Relaxed structures from a DFT study of an adlayer of PF3 on Al/Ir-terminated IrAl(110)

They can include metastable forms and reference structures, such as a clean host or a free molecule. Learned potentials proposed many of the starting structures, and made any amorphous part.

A slab (Al32F3Ir32P), relaxed in rev-vdW-DF2 with the first 32 atoms held:
68
Lattice="10.4141 0 0 -3.4714 9.8185 0 0 0 22.5" pbc="T T F"
Ir 0.868 1.227 6
Al 3.471 1.227 6
Ir 6.075 1.227 6
Al 8.678 1.227 6
Al 0 3.682 6
Ir 2.603 3.682 6
Al 5.207 3.682 6
Ir 7.81 3.682 6
Ir -0.868 6.136 6
Al 1.736 6.136 6
Ir 4.339 6.136 6
Al 6.943 6.136 6
Al -1.736 8.591 6
Ir 0.868 8.591 6
Al 3.471 8.591 6
Ir 6.075 8.591 6
Al 0 0 8.126
Ir 2.603 0 8.126
Al 5.207 0 8.126
Ir 7.81 0 8.126
Ir -0.868 2.455 8.126
Al 1.736 2.455 8.126
Ir 4.339 2.455 8.126
Al 6.943 2.455 8.126
Al -1.736 4.909 8.126
Ir 0.868 4.909 8.126
Al 3.471 4.909 8.126
Ir 6.075 4.909 8.126
Ir -2.603 7.364 8.126
Al 0 7.364 8.126
Ir 2.603 7.364 8.126
Al 5.207 7.364 8.126
Ir 0.867 1.225 10.198
Ir 6.072 1.229 10.193
Ir 2.554 3.716 10.233
Ir 7.81 3.679 10.198
Ir -0.818 6.101 10.233
Ir 4.34 6.138 10.198
Ir 0.87 8.591 10.198
Ir 6.079 8.589 10.193
Al 3.471 1.233 10.271
Al 8.673 1.219 10.266
Al -0.012 3.663 10.296
Al 5.2 3.681 10.27
Al 6.95 6.137 10.271
Al 1.75 6.155 10.292
Al -1.733 8.583 10.27
Al 3.479 8.601 10.266
Ir 7.813 0.002 12.28
Ir 9.519 2.414 12.283
Ir 4.334 2.46 12.269
Ir 6.073 4.907 12.275
Ir -2.595 7.359 12.269
Ir 2.633 7.404 12.277
Ir -0.867 9.815 12.275
Al 5.212 0.027 12.54
Al 1.738 2.408 12.462
Al 6.92 2.442 12.546
Ir 0.869 4.909 12.502
Al 3.507 4.922 12.469
Al 8.636 4.894 12.462
Al 0.001 7.401 12.469
Al 5.233 7.377 12.54
Al 6.94 9.792 12.546
P 0.834 4.854 14.672
F 1.389 3.589 15.439
F -0.544 4.952 15.44
F 1.608 5.951 15.496

A slab (Al32F3Ir32P), relaxed in rev-vdW-DF2 with the first 32 atoms held:
68
Lattice="10.4141 0 0 -3.4714 9.8185 0 0 0 22.5" pbc="T T F"
Ir 0.868 1.227 6
Al 3.471 1.227 6
Ir 6.075 1.227 6
Al 8.678 1.227 6
Al 0 3.682 6
Ir 2.603 3.682 6
Al 5.207 3.682 6
Ir 7.81 3.682 6
Ir -0.868 6.136 6
Al 1.736 6.136 6
Ir 4.339 6.136 6
Al 6.943 6.136 6
Al -1.736 8.591 6
Ir 0.868 8.591 6
Al 3.471 8.591 6
Ir 6.075 8.591 6
Al 0 0 8.126
Ir 2.603 0 8.126
Al 5.207 0 8.126
Ir 7.81 0 8.126
Ir -0.868 2.455 8.126
Al 1.736 2.455 8.126
Ir 4.339 2.455 8.126
Al 6.943 2.455 8.126
Al -1.736 4.909 8.126
Ir 0.868 4.909 8.126
Al 3.471 4.909 8.126
Ir 6.075 4.909 8.126
Ir -2.603 7.364 8.126
Al 0 7.364 8.126
Ir 2.603 7.364 8.126
Al 5.207 7.364 8.126
Ir 0.917 1.192 10.233
Ir 6.075 1.229 10.198
Ir 2.605 3.683 10.198
Ir 7.814 3.68 10.193
Ir -0.87 6.135 10.198
Ir 4.336 6.139 10.193
Ir 0.818 8.626 10.233
Ir 6.074 8.589 10.198
Al 3.485 1.246 10.292
Al 8.685 1.228 10.271
Al 0.002 3.675 10.27
Al 5.214 3.692 10.266
Al 1.735 6.143 10.271
Al 6.937 6.128 10.267
Al -1.749 8.573 10.296
Al 3.464 8.59 10.27
Ir -0.86 2.451 12.269
Ir 4.368 2.496 12.277
Ir 0.867 4.906 12.276
Ir 6.076 4.912 12.28
Ir 7.782 7.324 12.283
Ir 2.597 7.37 12.269
Ir 4.336 9.817 12.276
Ir 2.603 0.001 12.502
Al 5.242 0.013 12.469
Al 1.736 2.492 12.469
Al 6.968 2.468 12.54
Al 3.475 4.938 12.54
Al 8.675 4.884 12.546
Al 0.001 7.318 12.462
Al 5.184 7.352 12.546
Al 6.899 9.805 12.462
P -0.905 9.766 14.672
F -0.292 8.529 15.442
F -2.288 9.8 15.437
F 3.286 1.08 15.496

A slab (Al32F6Ir32P2), relaxed in rev-vdW-DF2 with the first 32 atoms held:
72
Lattice="10.4141 0 0 -3.4714 9.8185 0 0 0 22.5" pbc="T T F"
Ir 0.868 1.227 6
Al 3.471 1.227 6
Ir 6.075 1.227 6
Al 8.678 1.227 6
Al 0 3.682 6
Ir 2.603 3.682 6
Al 5.207 3.682 6
Ir 7.81 3.682 6
Ir -0.868 6.136 6
Al 1.736 6.136 6
Ir 4.339 6.136 6
Al 6.943 6.136 6
Al -1.736 8.591 6
Ir 0.868 8.591 6
Al 3.471 8.591 6
Ir 6.075 8.591 6
Al 0 0 8.126
Ir 2.603 0 8.126
Al 5.207 0 8.126
Ir 7.81 0 8.126
Ir -0.868 2.455 8.126
Al 1.736 2.455 8.126
Ir 4.339 2.455 8.126
Al 6.943 2.455 8.126
Al -1.736 4.909 8.126
Ir 0.868 4.909 8.126
Al 3.471 4.909 8.126
Ir 6.075 4.909 8.126
Ir -2.603 7.364 8.126
Al 0 7.364 8.126
Ir 2.603 7.364 8.126
Al 5.207 7.364 8.126
Ir 6.072 1.222 10.196
Ir 0.811 1.268 10.233
Ir 2.603 3.682 10.199
Ir -0.865 6.141 10.196
Ir 4.396 6.096 10.233
Ir 0.868 8.591 10.191
Ir 6.075 8.591 10.201
Al 3.46 1.218 10.259
Al 8.66 1.215 10.285
Al 0.003 3.702 10.287
Al 5.204 3.662 10.287
Ir 7.81 3.682 10.263
Al 1.747 6.146 10.259
Al 6.961 6.149 10.284
Al -1.731 8.607 10.258
Al 3.466 8.575 10.258
Ir 2.596 0.006 12.268
Ir 4.319 2.414 12.278
Ir 0.889 4.949 12.278
Ir -2.572 7.402 12.274
Ir 2.611 7.358 12.268
Ir 4.307 9.78 12.274
Al 6.905 2.389 12.426
Al -1.697 4.975 12.426
Al 1.761 2.46 12.465
Ir 9.533 2.466 12.495
Al 3.446 4.904 12.466
Ir 6.088 4.898 12.496
Al 5.205 7.38 12.472
Al 6.944 9.802 12.472
Al 0.028 7.402 12.571
Al 1.708 9.781 12.571
P -0.799 2.504 14.665
P 6.005 4.858 14.665
F 0.561 2.194 15.41
F 6.34 3.52 15.438
F -1.13 3.843 15.438
F 4.645 5.164 15.411
F 8.7 1.538 15.504
F 6.917 5.826 15.506

A slab (Al32F6Ir32P2), relaxed in rev-vdW-DF2 with the first 32 atoms held:
72
Lattice="10.4141 0 0 -3.4714 9.8185 0 0 0 22.5" pbc="T T F"
Ir 0.868 1.227 6
Al 3.471 1.227 6
Ir 6.075 1.227 6
Al 8.678 1.227 6
Al 0 3.682 6
Ir 2.603 3.682 6
Al 5.207 3.682 6
Ir 7.81 3.682 6
Ir -0.868 6.136 6
Al 1.736 6.136 6
Ir 4.339 6.136 6
Al 6.943 6.136 6
Al -1.736 8.591 6
Ir 0.868 8.591 6
Al 3.471 8.591 6
Ir 6.075 8.591 6
Al 0 0 8.126
Ir 2.603 0 8.126
Al 5.207 0 8.126
Ir 7.81 0 8.126
Ir -0.868 2.455 8.126
Al 1.736 2.455 8.126
Ir 4.339 2.455 8.126
Al 6.943 2.455 8.126
Al -1.736 4.909 8.126
Ir 0.868 4.909 8.126
Al 3.471 4.909 8.126
Ir 6.075 4.909 8.126
Ir -2.603 7.364 8.126
Al 0 7.364 8.126
Ir 2.603 7.364 8.126
Al 5.207 7.364 8.126
Ir 0.863 1.228 10.195
Ir 6.07 1.228 10.195
Ir 2.553 3.713 10.234
Ir 7.76 3.713 10.233
Ir -0.819 6.104 10.234
Ir 4.389 6.104 10.234
Ir 0.872 8.59 10.195
Ir 6.08 8.59 10.195
Al 3.465 1.226 10.259
Al 8.672 1.226 10.259
Al -0.02 3.664 10.289
Al 5.187 3.664 10.288
Al 1.755 6.156 10.285
Al 6.962 6.156 10.285
Al -1.728 8.593 10.258
Al 3.479 8.593 10.258
Ir 2.605 0 12.276
Ir 7.812 0 12.276
Ir 4.304 2.422 12.275
Ir 9.511 2.422 12.275
Ir -2.567 7.399 12.271
Ir 2.64 7.399 12.271
Al 3.462 4.908 12.412
Al 8.669 4.908 12.411
Al 1.713 2.397 12.477
Al 6.92 2.397 12.476
Ir 0.865 4.91 12.505
Ir 6.072 4.91 12.505
Al 0.025 7.417 12.479
Al 5.232 7.417 12.479
Al 0.001 0.002 12.562
Al 5.208 0.002 12.561
P 0.805 4.863 14.675
P 6.016 4.862 14.675
F -0.592 4.883 15.417
F 4.619 4.863 15.419
F 1.42 3.636 15.457
F 6.648 3.643 15.456
F 1.496 6.007 15.506
F 6.694 6.013 15.506

A slab (Al32F6Ir32P2), relaxed in rev-vdW-DF2 with the first 32 atoms held:
72
Lattice="10.4141 0 0 -3.4714 9.8185 0 0 0 22.5" pbc="T T F"
Ir 0.868 1.227 6
Al 3.471 1.227 6
Ir 6.075 1.227 6
Al 8.678 1.227 6
Al 0 3.682 6
Ir 2.603 3.682 6
Al 5.207 3.682 6
Ir 7.81 3.682 6
Ir -0.868 6.136 6
Al 1.736 6.136 6
Ir 4.339 6.136 6
Al 6.943 6.136 6
Al -1.736 8.591 6
Ir 0.868 8.591 6
Al 3.471 8.591 6
Ir 6.075 8.591 6
Al 0 0 8.126
Ir 2.603 0 8.126
Al 5.207 0 8.126
Ir 7.81 0 8.126
Ir -0.868 2.455 8.126
Al 1.736 2.455 8.126
Ir 4.339 2.455 8.126
Al 6.943 2.455 8.126
Al -1.736 4.909 8.126
Ir 0.868 4.909 8.126
Al 3.471 4.909 8.126
Ir 6.075 4.909 8.126
Ir -2.603 7.364 8.126
Al 0 7.364 8.126
Ir 2.603 7.364 8.126
Al 5.207 7.364 8.126
Ir 0.914 1.19 10.234
Ir 6.072 1.232 10.195
Ir 2.556 3.718 10.234
Ir 7.813 3.678 10.195
Ir -0.821 6.1 10.234
Ir 4.337 6.141 10.195
Ir 0.821 8.627 10.234
Ir 6.077 8.587 10.195
Al 8.679 1.221 10.259
Al 3.483 1.252 10.285
Al -0.011 3.658 10.289
Al 5.206 3.69 10.258
Al 6.944 6.13 10.259
Al 1.748 6.162 10.285
Al -1.747 8.567 10.289
Al 3.47 8.599 10.258
Ir 7.809 0.002 12.276
Ir 9.527 2.411 12.275
Ir 4.36 2.501 12.27
Ir 6.074 4.911 12.276
Ir 7.791 7.321 12.276
Ir 2.624 7.41 12.271
Al 1.737 2.446 12.411
Al 0.002 7.355 12.412
Al 5.248 0.041 12.479
Ir 0.87 4.907 12.505
Al 8.631 4.869 12.476
Al 3.513 4.95 12.479
Ir -0.867 9.816 12.505
Al 6.896 9.779 12.477
Al 6.944 2.456 12.562
Al 5.208 7.366 12.562
P 0.842 4.835 14.674
P -0.892 9.749 14.675
F 1.309 3.518 15.417
F -0.398 8.443 15.419
F 1.216 0.092 15.456
F 3.42 0.971 15.503
F -0.518 5.022 15.455
F 1.702 5.857 15.506

A slab (Al32F9Ir32P3), relaxed in rev-vdW-DF2 with the first 32 atoms held:
76
Lattice="10.4141 0 0 -3.4714 9.8185 0 0 0 22.5" pbc="T T F"
Ir 0.868 1.227 6
Al 3.471 1.227 6
Ir 6.075 1.227 6
Al 8.678 1.227 6
Al 0 3.682 6
Ir 2.603 3.682 6
Al 5.207 3.682 6
Ir 7.81 3.682 6
Ir -0.868 6.136 6
Al 1.736 6.136 6
Ir 4.339 6.136 6
Al 6.943 6.136 6
Al -1.736 8.591 6
Ir 0.868 8.591 6
Al 3.471 8.591 6
Ir 6.075 8.591 6
Al 0 0 8.126
Ir 2.603 0 8.126
Al 5.207 0 8.126
Ir 7.81 0 8.126
Ir -0.868 2.455 8.126
Al 1.736 2.455 8.126
Ir 4.339 2.455 8.126
Al 6.943 2.455 8.126
Al -1.736 4.909 8.126
Ir 0.868 4.909 8.126
Al 3.471 4.909 8.126
Ir 6.075 4.909 8.126
Ir -2.603 7.364 8.126
Al 0 7.364 8.126
Ir 2.603 7.364 8.126
Al 5.207 7.364 8.126
Ir 0.872 1.229 10.195
Ir 2.658 3.643 10.235
Al 0.01 3.696 10.248
Ir 7.811 3.686 10.196
Al 1.726 6.122 10.248
Ir 4.338 6.133 10.198
Ir -0.922 6.175 10.235
Ir 0.865 8.588 10.198
Al 3.474 1.214 10.273
Ir 6.081 1.223 10.266
Al 8.687 1.238 10.273
Al 5.22 3.688 10.273
Al 6.93 6.134 10.273
Al -1.734 8.605 10.272
Al 3.462 8.578 10.274
Ir 6.069 8.595 10.265
Ir 2.609 0 12.281
Ir -0.846 2.484 12.269
Ir 0.869 4.91 12.256
Ir 6.075 4.914 12.281
Ir 2.579 7.328 12.272
Al 0.041 0.052 12.423
Al 6.979 2.509 12.424
Al 5.154 7.327 12.428
Al 1.72 9.755 12.428
Ir 7.819 0.01 12.489
Ir 4.351 2.439 12.497
Al 1.705 2.468 12.474
Al -1.712 4.884 12.475
Al 3.453 4.922 12.488
Al 0.019 7.35 12.489
Ir 7.794 7.37 12.496
P 7.922 0.158 14.65
P 4.232 2.384 14.664
P 7.779 7.246 14.663
F 9.328 0.112 15.377
F 4.568 1.047 15.437
F 7.405 1.467 15.377
F 2.852 2.666 15.384
F -1.909 6.042 15.389
F 6.405 7.117 15.434
F 5.11 3.363 15.527
F -2.008 8.404 15.523
F 3.71 8.927 15.557

A slab (Al32F9Ir32P3), relaxed in rev-vdW-DF2 with the first 32 atoms held:
76
Lattice="10.4141 0 0 -3.4714 9.8185 0 0 0 22.5" pbc="T T F"
Ir 0.868 1.227 6
Al 3.471 1.227 6
Ir 6.075 1.227 6
Al 8.678 1.227 6
Al 0 3.682 6
Ir 2.603 3.682 6
Al 5.207 3.682 6
Ir 7.81 3.682 6
Ir -0.868 6.136 6
Al 1.736 6.136 6
Ir 4.339 6.136 6
Al 6.943 6.136 6
Al -1.736 8.591 6
Ir 0.868 8.591 6
Al 3.471 8.591 6
Ir 6.075 8.591 6
Al 0 0 8.126
Ir 2.603 0 8.126
Al 5.207 0 8.126
Ir 7.81 0 8.126
Ir -0.868 2.455 8.126
Al 1.736 2.455 8.126
Ir 4.339 2.455 8.126
Al 6.943 2.455 8.126
Al -1.736 4.909 8.126
Ir 0.868 4.909 8.126
Al 3.471 4.909 8.126
Ir 6.075 4.909 8.126
Ir -2.603 7.364 8.126
Al 0 7.364 8.126
Ir 2.603 7.364 8.126
Al 5.207 7.364 8.126
Ir 0.912 1.192 10.232
Ir 6.071 1.23 10.196
Ir 2.557 3.714 10.232
Ir 7.763 3.712 10.232
Ir -0.822 6.103 10.232
Ir 4.387 6.106 10.232
Ir 0.823 8.626 10.232
Al 3.472 8.592 10.249
Ir 6.078 8.588 10.196
Al 3.48 1.246 10.273
Al 8.679 1.228 10.25
Al -0.017 3.658 10.277
Al 5.194 3.67 10.274
Al 1.753 6.161 10.274
Al 6.958 6.151 10.273
Al -1.742 8.574 10.274
Ir 9.523 2.422 12.267
Ir 4.334 2.464 12.279
Ir -2.592 7.362 12.279
Ir 2.63 7.401 12.263
Ir 4.339 9.817 12.271
Al 1.721 2.441 12.419
Al 3.464 4.928 12.417
Al 8.671 4.891 12.419
Al 0.021 7.363 12.417
Al 5.249 0.018 12.487
Al 6.944 2.405 12.482
Ir 0.867 4.907 12.504
Ir 6.073 4.912 12.503
Al 5.21 7.41 12.487
Ir -0.865 9.817 12.503
Al 6.896 9.803 12.482
P 0.821 4.84 14.674
P 6.024 4.864 14.672
P -0.895 9.753 14.672
F 1.373 3.565 15.43
F -0.565 4.927 15.432
F 4.631 4.858 15.422
F -0.444 8.435 15.421
F 1.218 0.144 15.451
F 3.448 0.951 15.5
F 6.668 3.651 15.453
F 1.586 5.927 15.514
F 6.698 6.023 15.498

A slab (Al32F9Ir32P3), relaxed in rev-vdW-DF2 with the first 32 atoms held:
76
Lattice="10.4141 0 0 -3.4714 9.8185 0 0 0 22.5" pbc="T T F"
Ir 0.868 1.227 6
Al 3.471 1.227 6
Ir 6.075 1.227 6
Al 8.678 1.227 6
Al 0 3.682 6
Ir 2.603 3.682 6
Al 5.207 3.682 6
Ir 7.81 3.682 6
Ir -0.868 6.136 6
Al 1.736 6.136 6
Ir 4.339 6.136 6
Al 6.943 6.136 6
Al -1.736 8.591 6
Ir 0.868 8.591 6
Al 3.471 8.591 6
Ir 6.075 8.591 6
Al 0 0 8.126
Ir 2.603 0 8.126
Al 5.207 0 8.126
Ir 7.81 0 8.126
Ir -0.868 2.455 8.126
Al 1.736 2.455 8.126
Ir 4.339 2.455 8.126
Al 6.943 2.455 8.126
Al -1.736 4.909 8.126
Ir 0.868 4.909 8.126
Al 3.471 4.909 8.126
Ir 6.075 4.909 8.126
Ir -2.603 7.364 8.126
Al 0 7.364 8.126
Ir 2.603 7.364 8.126
Al 5.207 7.364 8.126
Ir 0.864 1.23 10.196
Ir 6.119 1.193 10.232
Ir 2.556 3.712 10.232
Ir 7.764 3.714 10.232
Ir -0.82 6.106 10.232
Ir 4.385 6.103 10.232
Al -1.736 8.592 10.249
Ir 0.871 8.588 10.196
Ir 6.03 8.626 10.232
Al 3.471 1.228 10.25
Al 8.687 1.246 10.273
Al -0.014 3.67 10.274
Al 5.19 3.658 10.277
Al 1.75 6.151 10.273
Al 6.96 6.162 10.274
Al 3.465 8.575 10.274
Ir 2.603 -0.001 12.27
Ir 4.316 2.422 12.267
Ir 9.54 2.464 12.279
Ir -2.577 7.401 12.263
Ir 2.614 7.362 12.279
Al 6.927 2.441 12.419
Al -1.744 4.929 12.418
Al 3.463 4.891 12.419
Al 5.227 7.363 12.417
Al 0.042 0.018 12.487
Ir 7.813 -0.001 12.502
Al 1.737 2.406 12.482
Ir 0.866 4.912 12.503
Ir 6.073 4.907 12.504
Al 0.003 7.41 12.487
Al 1.688 9.803 12.482
P 6.024 4.841 14.674
P 0.817 4.868 14.672
P 4.309 9.755 14.671
F 6.422 0.147 15.448
F 6.565 3.562 15.43
F -0.576 4.849 15.421
F 4.638 4.939 15.43
F 4.757 8.436 15.421
F 8.653 0.951 15.5
F 1.474 3.664 15.456
F 6.796 5.922 15.515
F 1.478 6.036 15.496

A slab (Al32F12Ir32P4), relaxed in rev-vdW-DF2 with the first 32 atoms held:
80
Lattice="10.4141 0 0 -3.4714 9.8185 0 0 0 22.5" pbc="T T F"
Ir 0.868 1.227 6
Al 3.471 1.227 6
Ir 6.075 1.227 6
Al 8.678 1.227 6
Al 0 3.682 6
Ir 2.603 3.682 6
Al 5.207 3.682 6
Ir 7.81 3.682 6
Ir -0.868 6.136 6
Al 1.736 6.136 6
Ir 4.339 6.136 6
Al 6.943 6.136 6
Al -1.736 8.591 6
Ir 0.868 8.591 6
Al 3.471 8.591 6
Ir 6.075 8.591 6
Al 0 0 8.126
Ir 2.603 0 8.126
Al 5.207 0 8.126
Ir 7.81 0 8.126
Ir -0.868 2.455 8.126
Al 1.736 2.455 8.126
Ir 4.339 2.455 8.126
Al 6.943 2.455 8.126
Al -1.736 4.909 8.126
Ir 0.868 4.909 8.126
Al 3.471 4.909 8.126
Ir 6.075 4.909 8.126
Ir -2.603 7.364 8.126
Al 0 7.364 8.126
Ir 2.603 7.364 8.126
Al 5.207 7.364 8.126
Ir 0.869 1.226 10.192
Ir 7.812 3.681 10.192
Ir 4.34 6.136 10.192
Ir 0.869 8.59 10.192
Al 3.469 1.221 10.264
Ir 6.076 1.227 10.269
Al 8.683 1.232 10.264
Al -0.003 3.675 10.263
Ir 2.605 3.681 10.269
Al 5.212 3.687 10.263
Ir -0.867 6.136 10.269
Al 1.74 6.141 10.264
Al 6.94 6.13 10.264
Al -1.731 8.596 10.262
Al 3.468 8.584 10.262
Ir 6.076 8.59 10.269
Ir -0.867 2.452 12.273
Ir 6.077 4.908 12.273
Ir 2.605 7.361 12.272
Ir -0.866 9.817 12.272
Al 0.048 0.033 12.431
Al 1.69 2.419 12.43
Al 6.961 2.508 12.432
Al 3.521 4.942 12.431
Al 8.664 4.852 12.431
Al 5.162 7.327 12.43
Al 0.019 7.418 12.43
Al 1.72 9.761 12.429
Ir 7.823 0.013 12.491
Ir 4.329 2.436 12.492
Ir 0.882 4.924 12.492
Ir 7.802 7.347 12.492
P 4.196 2.243 14.649
P 1.02 5.109 14.649
P 7.678 7.161 14.649
P 7.948 0.183 14.65
F 9.362 0.147 15.363
F 4.693 0.912 15.351
F 7.439 1.5 15.368
F 2.78 2.28 15.357
F 2.438 5.066 15.353
F 8.196 5.841 15.357
F 0.526 6.435 15.36
F 6.264 7.182 15.363
F 4.931 3.266 15.588
F 0.288 4.079 15.584
F -2.011 8.198 15.58
F 3.746 8.959 15.572

A slab (Al32F12Ir32P4), relaxed in rev-vdW-DF2 with the first 32 atoms held:
80
Lattice="10.4141 0 0 -3.4714 9.8185 0 0 0 22.5" pbc="T T F"
Ir 0.868 1.227 6
Al 3.471 1.227 6
Ir 6.075 1.227 6
Al 8.678 1.227 6
Al 0 3.682 6
Ir 2.603 3.682 6
Al 5.207 3.682 6
Ir 7.81 3.682 6
Ir -0.868 6.136 6
Al 1.736 6.136 6
Ir 4.339 6.136 6
Al 6.943 6.136 6
Al -1.736 8.591 6
Ir 0.868 8.591 6
Al 3.471 8.591 6
Ir 6.075 8.591 6
Al 0 0 8.126
Ir 2.603 0 8.126
Al 5.207 0 8.126
Ir 7.81 0 8.126
Ir -0.868 2.455 8.126
Al 1.736 2.455 8.126
Ir 4.339 2.455 8.126
Al 6.943 2.455 8.126
Al -1.736 4.909 8.126
Ir 0.868 4.909 8.126
Al 3.471 4.909 8.126
Ir 6.075 4.909 8.126
Ir -2.603 7.364 8.126
Al 0 7.364 8.126
Ir 2.603 7.364 8.126
Al 5.207 7.364 8.126
Ir 0.914 1.194 10.23
Ir 6.12 1.195 10.23
Ir 2.559 3.713 10.23
Ir 7.766 3.713 10.23
Ir -0.822 6.104 10.23
Ir 4.385 6.104 10.23
Ir 0.823 8.622 10.23
Ir 6.03 8.623 10.23
Al 3.486 1.246 10.265
Al 8.693 1.247 10.265
Al -0.011 3.664 10.267
Al 5.196 3.665 10.267
Al 1.75 6.155 10.266
Al 6.957 6.156 10.265
Al -1.747 8.573 10.267
Al 3.46 8.574 10.267
Ir -0.864 2.457 12.27
Ir 4.343 2.457 12.271
Ir -2.6 7.366 12.27
Ir 2.607 7.366 12.271
Al 5.202 0 12.425
Al 10.409 0 12.428
Al 1.741 2.445 12.426
Al 6.947 2.447 12.426
Al 3.466 4.91 12.426
Al 8.674 4.909 12.427
Al 0.005 7.354 12.427
Al 5.212 7.357 12.427
Ir 0.871 4.904 12.505
Ir 6.076 4.907 12.505
Ir -0.865 9.814 12.505
Ir 4.34 9.817 12.505
P 0.828 4.835 14.674
P 6.031 4.841 14.674
P -0.905 9.747 14.674
P 4.294 9.752 14.674
F 1.184 0.033 15.435
F 6.381 0.031 15.432
F 1.375 3.558 15.43
F 6.573 3.563 15.432
F -0.556 4.929 15.433
F 4.647 4.94 15.432
F -0.365 8.469 15.431
F 4.839 8.476 15.433
F 3.344 1.01 15.51
F 8.537 1.018 15.512
F 1.598 5.919 15.514
F 6.804 5.923 15.512

A slab (Al32F12Ir32P4), relaxed in rev-vdW-DF2 with the first 32 atoms held:
80
Lattice="10.4141 0 0 -3.4714 9.8185 0 0 0 22.5" pbc="T T F"
Ir 0.868 1.227 6
Al 3.471 1.227 6
Ir 6.075 1.227 6
Al 8.678 1.227 6
Al 0 3.682 6
Ir 2.603 3.682 6
Al 5.207 3.682 6
Ir 7.81 3.682 6
Ir -0.868 6.136 6
Al 1.736 6.136 6
Ir 4.339 6.136 6
Al 6.943 6.136 6
Al -1.736 8.591 6
Ir 0.868 8.591 6
Al 3.471 8.591 6
Ir 6.075 8.591 6
Al 0 0 8.126
Ir 2.603 0 8.126
Al 5.207 0 8.126
Ir 7.81 0 8.126
Ir -0.868 2.455 8.126
Al 1.736 2.455 8.126
Ir 4.339 2.455 8.126
Al 6.943 2.455 8.126
Al -1.736 4.909 8.126
Ir 0.868 4.909 8.126
Al 3.471 4.909 8.126
Ir 6.075 4.909 8.126
Ir -2.603 7.364 8.126
Al 0 7.364 8.126
Ir 2.603 7.364 8.126
Al 5.207 7.364 8.126
Ir 0.913 1.195 10.23
Ir 6.12 1.195 10.23
Ir 2.559 3.713 10.23
Ir 7.766 3.713 10.23
Ir -0.822 6.104 10.23
Ir 4.385 6.104 10.23
Ir 0.823 8.623 10.23
Ir 6.03 8.623 10.23
Al 3.486 1.247 10.265
Al 8.693 1.246 10.265
Al -0.011 3.665 10.266
Al 5.196 3.665 10.266
Al 1.75 6.156 10.265
Al 6.957 6.156 10.265
Al -1.747 8.574 10.267
Al 3.46 8.574 10.267
Ir -0.864 2.458 12.27
Ir 4.343 2.459 12.27
Ir -2.599 7.368 12.27
Ir 2.607 7.367 12.27
Al 5.202 0.001 12.425
Al 10.409 0.001 12.427
Al 1.74 2.448 12.425
Al 6.947 2.448 12.425
Al 3.465 4.911 12.427
Al 8.673 4.91 12.425
Al 0.004 7.357 12.426
Al 5.211 7.358 12.426
Ir 2.605 0 12.504
Ir 7.812 -0.001 12.504
Ir 0.869 4.908 12.504
Ir 6.076 4.909 12.504
P 0.818 4.843 14.673
P 6.037 4.845 14.674
P -0.903 9.76 14.674
P 4.29 9.759 14.674
F 6.378 0.063 15.429
F 1.342 3.558 15.431
F 6.63 3.591 15.433
F 4.651 4.895 15.434
F -0.566 4.961 15.429
F -0.311 8.506 15.435
F 4.815 8.478 15.436
F -2.287 9.814 15.437
F 8.549 1.016 15.509
F 3.307 1.054 15.504
F 1.605 5.914 15.513
F 6.772 5.958 15.508

A slab (Al32F12Ir32P4), relaxed in rev-vdW-DF2 with the first 32 atoms held:
80
Lattice="10.4141 0 0 -3.4714 9.8185 0 0 0 22.5" pbc="T T F"
Ir 0.868 1.227 6
Al 3.471 1.227 6
Ir 6.075 1.227 6
Al 8.678 1.227 6
Al 0 3.682 6
Ir 2.603 3.682 6
Al 5.207 3.682 6
Ir 7.81 3.682 6
Ir -0.868 6.136 6
Al 1.736 6.136 6
Ir 4.339 6.136 6
Al 6.943 6.136 6
Al -1.736 8.591 6
Ir 0.868 8.591 6
Al 3.471 8.591 6
Ir 6.075 8.591 6
Al 0 0 8.126
Ir 2.603 0 8.126
Al 5.207 0 8.126
Ir 7.81 0 8.126
Ir -0.868 2.455 8.126
Al 1.736 2.455 8.126
Ir 4.339 2.455 8.126
Al 6.943 2.455 8.126
Al -1.736 4.909 8.126
Ir 0.868 4.909 8.126
Al 3.471 4.909 8.126
Ir 6.075 4.909 8.126
Ir -2.603 7.364 8.126
Al 0 7.364 8.126
Ir 2.603 7.364 8.126
Al 5.207 7.364 8.126
Ir 0.913 1.195 10.23
Ir 6.12 1.195 10.23
Ir 2.558 3.713 10.23
Ir 7.766 3.713 10.23
Ir -0.823 6.104 10.23
Ir 4.384 6.104 10.23
Ir 0.823 8.623 10.23
Ir 6.03 8.623 10.23
Al 3.485 1.247 10.265
Al 8.692 1.247 10.265
Al -0.012 3.665 10.266
Al 5.195 3.665 10.266
Al 1.75 6.156 10.265
Al 6.957 6.156 10.265
Al -1.748 8.574 10.266
Al 3.46 8.574 10.266
Ir -0.865 2.458 12.27
Ir 4.342 2.458 12.27
Ir -2.6 7.367 12.27
Ir 2.607 7.368 12.27
Al 5.2 0.001 12.426
Al 10.407 0.001 12.426
Al 1.74 2.448 12.426
Al 6.947 2.448 12.426
Al 3.464 4.91 12.426
Al 8.671 4.91 12.426
Al 0.004 7.357 12.426
Al 5.211 7.357 12.426
Ir 0.868 4.908 12.504
Ir 6.074 4.908 12.503
Ir -0.868 9.817 12.503
Ir 4.339 9.817 12.503
P 0.819 4.844 14.673
P 6.028 4.842 14.672
P -0.916 9.75 14.672
P 4.29 9.754 14.672
F 1.169 0.024 15.429
F 6.377 0.035 15.429
F 1.362 3.568 15.432
F 6.59 3.572 15.43
F -0.566 4.944 15.429
F 4.643 4.922 15.431
F -0.367 8.475 15.43
F 4.834 8.479 15.432
F 3.322 1.017 15.512
F 8.534 1.021 15.51
F 1.591 5.928 15.511
F 6.787 5.935 15.511
